Relaxed structures: P6/mmm NdGa2(10-12) on P-3m1 BaMg2P2(10-11)

2 cells of NdGa2(10-12) on 2 of BaMg2P2(10-11), with [1-210] along [1-210]; the film is strained by +2.8% and −0.4% in the plane and −0.9% along its normal. The learned potential PET-MAD placed the film on the substrate, for up to three pairs of terminations. DFT then relaxed up to 6 Å on each side of the interface, with the rest of the substrate held and the rest of the film rigid, and the same atoms of each slab alone.

The interface (14 Ba, 28 Ga, 28 Mg, 14 Nd and 28 P atoms), relaxed in r2SCAN+rVV10:
112
Lattice="4.35 0 0 0 16.9263 0 0 0 50.4" pbc="T T F"
Mg 0.001 3.185 7.497
Mg 2.176 11.648 7.497
P 2.177 4.409 7.891
P 0.002 12.872 7.891
Ba 0.003 6.896 7.999
Ba 2.178 15.359 7.999
P 0 0.82 8.34
P 2.175 9.283 8.34
Mg 2.177 1.991 9.164
Mg 0.001 10.454 9.164
Mg 2.175 4.851 10.477
Mg 0 13.314 10.477
P 4.349 6.1 11.232
P 2.175 14.563 11.232
Ba 0 0.071 11.483
Ba 2.175 8.535 11.483
P 2.174 2.526 11.697
P 4.349 10.989 11.697
Mg 0 3.758 12.441
Mg 2.175 12.221 12.441
Mg 0 6.539 13.863
Mg 2.175 15.002 13.863
P 2.175 7.778 14.65
P 0 16.241 14.65
Ba 2.175 1.755 14.839
Ba 0 10.219 14.839
P 0 4.196 15.028
P 2.175 12.66 15.028
Mg 2.175 5.435 15.815
Mg 0 13.898 15.815
Mg 2.175 8.216 17.237
Mg 0 16.679 17.237
P 2.175 0.991 18.023
P 0 9.455 18.023
Ba 0 3.432 18.212
Ba 2.175 11.896 18.212
P 2.175 5.873 18.401
P 0 14.336 18.401
Mg 0 7.112 19.188
Mg 2.175 15.575 19.188
Mg 2.175 1.43 20.61
Mg 0 9.893 20.61
P 0 2.668 21.397
P 2.175 11.131 21.397
Ba 2.175 5.109 21.586
Ba 0 13.572 21.586
P 0 7.55 21.775
P 2.175 16.013 21.775
Mg 0 0.326 22.561
Mg 2.175 8.789 22.561
Mg 0 3.107 23.983
Mg 2.175 11.57 23.983
P 0 12.837 24.731
P 2.176 4.368 24.795
Ba 0.002 6.814 24.985
Ba 2.176 15.247 24.997
P 2.175 9.186 25.097
P 0.002 0.764 25.197
Mg 0 10.425 25.799
Mg 2.178 1.991 25.923
Mg 4.348 13.216 27.328
Mg 2.182 4.805 27.355
P 2.175 14.455 28.217
P 4.346 10.82 28.252
P 0.007 6.016 28.441
Ba 2.175 8.582 28.414
Ba 0.006 0.031 28.543
P 2.185 2.483 28.496
Mg 2.168 11.878 29.066
Mg 0.012 3.525 29.252
Nd 2.196 5.505 30.827
Nd 2.204 14.323 31.125
Ga 2.199 2.08 31.359
Ga 2.203 10.915 31.649
Ga 0.023 3.466 31.987
Ga 0.029 12.12 31.992
Nd 0.028 8.987 32.675
Nd 0.027 0.414 32.865
Ga 0.024 5.672 33.243
Ga 0.029 14.236 33.301
Ga 2.2 6.81 33.726
Ga 2.203 15.224 34.083
Nd 2.201 3.59 34.511
Nd 2.203 12.077 34.615
Ga 2.203 0.516 35.111
Ga 2.202 8.836 35.187
Ga 0.028 9.947 35.71
Ga 0.029 1.41 35.908
Nd 0.026 6.751 36.381
Nd 0.026 15.214 36.381
Ga 0.026 3.577 36.998
Ga 0.026 12.04 36.998
Ga 2.201 4.614 37.604
Ga 2.201 13.077 37.604
Nd 2.208 1.366 38.261
Nd 2.208 9.829 38.261
Ga 2.199 6.684 39.012
Ga 2.199 15.147 39.012
Ga 0.024 7.697 39.738
Ga 0.024 16.16 39.738
Nd 0.032 4.517 40.063
Nd 0.032 12.98 40.063
Ga 0.026 1.481 40.755
Ga 0.026 9.944 40.755
Ga 2.201 2.606 41.235
Ga 2.201 11.069 41.235
Nd 2.203 7.941 42.127
Nd 2.203 16.404 42.127
Ga 2.206 4.907 42.241
Ga 2.206 13.37 42.241
Ga 0.031 6.049 42.812
Ga 0.031 14.512 42.812

The strained slab of P6/mmm NdGa2(10-12) alone (28 Ga and 14 Nd atoms), relaxed in r2SCAN+rVV10:
42
Lattice="4.35 0 0 0 16.9263 0 0 0 25.6" pbc="T T F"
Nd 2.211 5.561 7.006
Nd 2.211 14.029 7.005
Ga 2.211 2.247 7.616
Ga 2.211 10.714 7.608
Ga 0.036 3.551 7.719
Ga 0.036 12.014 7.727
Nd 0.036 0.418 8.63
Nd 0.037 8.885 8.629
Ga 0.036 5.669 9.19
Ga 0.036 14.143 9.173
Ga 2.211 6.772 9.811
Ga 2.211 15.224 9.83
Nd 2.212 3.615 10.502
Nd 2.212 12.077 10.498
Ga 2.213 0.464 11.007
Ga 2.212 8.916 11.024
Ga 0.038 1.419 11.724
Ga 0.038 9.885 11.712
Nd 0.036 6.732 12.287
Nd 0.036 15.195 12.287
Ga 0.035 3.559 12.904
Ga 0.035 12.022 12.904
Ga 2.211 4.595 13.509
Ga 2.211 13.058 13.509
Nd 2.218 1.348 14.166
Nd 2.218 9.811 14.166
Ga 2.209 6.665 14.917
Ga 2.209 15.128 14.917
Ga 0.034 7.679 15.643
Ga 0.034 16.142 15.643
Nd 0.042 4.499 15.969
Nd 0.042 12.962 15.969
Ga 0.036 1.462 16.66
Ga 0.036 9.926 16.66
Ga 2.211 2.587 17.14
Ga 2.211 11.051 17.14
Nd 2.213 7.922 18.032
Nd 2.213 16.386 18.032
Ga 2.216 4.889 18.146
Ga 2.216 13.352 18.146
Ga 0.041 6.031 18.717
Ga 0.041 14.494 18.717

The interface (14 Ba, 28 Ga, 28 Mg, 14 Nd and 28 P atoms), relaxed in r2SCAN+rVV10:
112
Lattice="4.35 0 0 0 16.9263 0 0 0 48" pbc="T T F"
Mg 0.001 3.185 6.506
Mg 2.176 11.648 6.506
P 2.177 4.409 6.9
P 0.002 12.872 6.9
Ba 0.003 6.896 7.008
Ba 2.178 15.359 7.008
P 0 0.82 7.349
P 2.175 9.283 7.349
Mg 2.177 1.991 8.173
Mg 0.001 10.454 8.173
Mg 2.175 4.851 9.487
Mg 0 13.314 9.487
P 4.349 6.1 10.241
P 2.175 14.563 10.241
Ba 0 0.071 10.492
Ba 2.175 8.535 10.492
P 2.174 2.526 10.706
P 4.349 10.989 10.706
Mg 0 3.758 11.45
Mg 2.175 12.221 11.45
Mg 0 6.539 12.872
Mg 2.175 15.002 12.872
P 2.175 7.778 13.659
P 0 16.241 13.659
Ba 2.175 1.755 13.848
Ba 0 10.219 13.848
P 0 4.196 14.037
P 2.175 12.66 14.037
Mg 2.175 5.435 14.824
Mg 0 13.898 14.824
Mg 2.175 8.216 16.246
Mg 0 16.679 16.246
P 2.175 0.991 17.032
P 0 9.455 17.032
Ba 0 3.432 17.221
Ba 2.175 11.896 17.221
P 2.175 5.873 17.41
P 0 14.336 17.41
Mg 0 7.112 18.197
Mg 2.175 15.575 18.197
Mg 2.175 1.43 19.619
Mg 0 9.893 19.619
P 0 2.668 20.406
P 2.175 11.131 20.406
Ba 2.175 5.109 20.595
Ba 0 13.572 20.595
P 0 7.55 20.784
P 2.175 16.013 20.784
Mg 0 0.326 21.57
Mg 2.175 8.789 21.57
Mg 0 3.107 22.993
Mg 2.175 11.57 22.993
P 2.174 4.329 23.81
P 0 12.8 23.866
Ba 4.349 6.754 24.007
Ba 2.174 15.198 24.013
P 4.349 0.745 24.09
P 2.174 9.22 24.129
Mg 2.174 1.973 24.886
Mg 4.349 10.437 24.951
Mg 2.171 4.784 26.439
Mg 4.349 13.212 26.537
Ba 4.346 0.017 27.097
P 4.346 5.971 27.245
Ba 2.172 8.536 27.246
P 2.174 14.442 27.402
P 2.171 2.333 27.471
P 4.347 10.88 27.607
Mg 4.346 3.547 28.365
Mg 2.172 12.129 28.677
Ga 2.165 0.717 29.483
Ga 4.341 9.847 29.939
Nd 4.333 15.159 30.066
Nd 4.341 6.511 30.188
Ga 2.166 8.415 30.286
Ga 4.34 1.245 30.585
Ga 4.338 3.682 31.11
Ga 4.337 12.113 31.177
Ga 2.161 13.348 31.469
Ga 2.164 4.712 31.926
Nd 2.162 10.348 32.443
Nd 2.164 1.766 32.505
Ga 2.163 7.098 32.671
Ga 2.163 15.309 32.984
Ga 4.338 16.559 33.186
Ga 4.338 7.94 33.658
Nd 4.337 13.341 34.112
Nd 4.338 4.905 34.156
Ga 4.338 1.685 34.751
Ga 4.338 10.149 34.751
Ga 2.163 2.722 35.356
Ga 2.163 11.185 35.356
Nd 2.163 8.01 35.969
Nd 2.163 16.473 35.969
Ga 2.157 4.808 36.684
Ga 2.157 13.271 36.684
Ga 4.332 5.848 37.307
Ga 4.332 14.312 37.307
Nd 4.344 2.68 37.814
Nd 4.344 11.143 37.814
Ga 4.333 7.98 38.538
Ga 4.333 16.443 38.538
Ga 2.16 0.58 39.215
Ga 2.16 9.043 39.215
Nd 2.162 5.862 39.777
Nd 2.162 14.325 39.777
Ga 2.163 2.709 40.637
Ga 2.163 11.172 40.637
Ga 4.338 4.003 40.796
Ga 4.338 12.467 40.796
Nd 4.335 0.69 41.38
Nd 4.335 9.153 41.38

The strained slab of P6/mmm NdGa2(10-12) alone (28 Ga and 14 Nd atoms), relaxed in r2SCAN+rVV10:
42
Lattice="4.35 0 0 0 16.9263 0 0 0 25.6" pbc="T T F"
Ga 2.159 0.077 6.958
Ga 2.159 8.539 6.96
Ga 4.334 1.274 7.543
Ga 4.333 9.736 7.545
Nd 4.334 6.729 7.768
Nd 4.334 15.194 7.768
Ga 4.334 3.59 8.54
Ga 4.334 12.052 8.542
Ga 2.159 4.683 9.105
Ga 2.159 13.147 9.103
Nd 2.159 1.658 9.695
Nd 2.159 10.121 9.695
Ga 2.159 6.905 10.154
Ga 2.159 15.367 10.156
Ga 4.334 7.908 10.878
Ga 4.334 16.373 10.875
Nd 4.334 4.801 11.507
Nd 4.334 13.265 11.507
Ga 4.335 1.599 12.08
Ga 4.335 10.062 12.08
Ga 2.16 2.635 12.686
Ga 2.16 11.098 12.686
Nd 2.16 7.923 13.299
Nd 2.16 16.387 13.299
Ga 2.154 4.721 14.014
Ga 2.154 13.185 14.014
Ga 4.329 5.762 14.636
Ga 4.329 14.225 14.636
Nd 4.341 2.593 15.144
Nd 4.341 11.056 15.144
Ga 4.33 7.893 15.868
Ga 4.33 16.356 15.868
Ga 2.157 0.493 16.545
Ga 2.157 8.956 16.545
Nd 2.159 5.775 17.107
Nd 2.159 14.238 17.107
Ga 2.16 2.622 17.967
Ga 2.16 11.085 17.967
Ga 4.335 3.917 18.126
Ga 4.335 12.38 18.126
Nd 4.332 0.603 18.71
Nd 4.332 9.066 18.71
